Relaxed structures: RbLiCd3O4

In RbLiCd3O4, every Cd atom was replaced by Mg or Zn. Each began in the structure of RbLiCd3O4, and the atoms and the lattice relaxed within its symmetry.

RbLiZn3O4 (Cm), relaxed in PBEsol:
{"group": "Cm", "cell": {"a": 11.561, "b": 3.361, "c": 8.151, "beta": 134.58}, "sites": [["Li", "2a", 0.3146, 0.5, 0.2221], ["O", "2a", 0.0888, 0.5, 0.8427], ["O", "2a", 0.2168, 0, 0.6541], ["O", "2a", 0.2581, 0.5, 0.4009], ["O", "2a", 0.3865, 0, 0.2039], ["Rb", "2a", 0.4971, 0.5, 0.0275], ["Zn", "2a", 0.114, 0.5, 0.4697], ["Zn", "2a", 0.1901, 0, 0.8675], ["Zn", "2a", 0.3612, 0, 0.5638]]}

RbLiZn3O4 (Cm), relaxed in r2SCAN:
{"group": "Cm", "cell": {"a": 11.563, "b": 3.375, "c": 8.158, "beta": 134.5}, "sites": [["Li", "2a", 0.3142, 0.5, 0.2217], ["O", "2a", 0.0888, 0.5, 0.8409], ["O", "2a", 0.2163, 0, 0.6534], ["O", "2a", 0.2592, 0.5, 0.4025], ["O", "2a", 0.3864, 0, 0.2043], ["Rb", "2a", 0.4972, 0.5, 0.0276], ["Zn", "2a", 0.1142, 0.5, 0.4708], ["Zn", "2a", 0.19, 0, 0.8677], ["Zn", "2a", 0.3607, 0, 0.5634]]}

RbLiMg3O4 (Cm), held on the lattice of RbLiCd3O4, relaxed in HSE06:
{"group": "Cm", "cell": {"a": 12.013, "b": 3.68, "c": 8.712, "beta": 133.19}, "sites": [["Li", "2a", 0.1751, 0, 0.5342], ["Mg", "2a", 0.1462, 0.5, 0.8805], ["Mg", "2a", 0.3209, 0.5, 0.4927], ["Mg", "2a", 0.3836, 0, 0.2436], ["O", "2a", 0.1117, 0.5, 0.405], ["O", "2a", 0.233, 0, 0.922], ["O", "2a", 0.3024, 0.5, 0.243], ["O", "2a", 0.4117, 0, 0.6519], ["Rb", "2a", 0.4884, 0.5, 0.025]]}

RbLiMg3O4 (Cm), held on the lattice of RbLiCd3O4, relaxed in PBEsol:
{"group": "Cm", "cell": {"a": 11.918, "b": 3.666, "c": 8.631, "beta": 133.11}, "sites": [["Li", "2a", 0.3224, 0.5, 0.4421], ["Mg", "2a", 0.118, 0.5, 0.7593], ["Mg", "2a", 0.1826, 0, 0.5096], ["Mg", "2a", 0.3533, 0, 0.1272], ["O", "2a", 0.088, 0.5, 0.3521], ["O", "2a", 0.2075, 0, 0.7704], ["O", "2a", 0.2624, 0.5, 0.0875], ["O", "2a", 0.3886, 0, 0.5874], ["Rb", "2a", 0.0041, 0, 0.9665]]}

RbLiMg3O4 (Cm), held on the lattice of RbLiCd3O4, relaxed in r2SCAN:
{"group": "Cm", "cell": {"a": 11.986, "b": 3.687, "c": 8.639, "beta": 133.11}, "sites": [["Li", "2a", 0.3237, 0.5, 0.4481], ["Mg", "2a", 0.1176, 0.5, 0.7586], ["Mg", "2a", 0.1818, 0, 0.5089], ["Mg", "2a", 0.3532, 0, 0.1247], ["O", "2a", 0.0876, 0.5, 0.3505], ["O", "2a", 0.2037, 0, 0.766], ["O", "2a", 0.265, 0.5, 0.0855], ["O", "2a", 0.3887, 0, 0.5899], ["Rb", "2a", 0.006, 0, 0.9697]]}
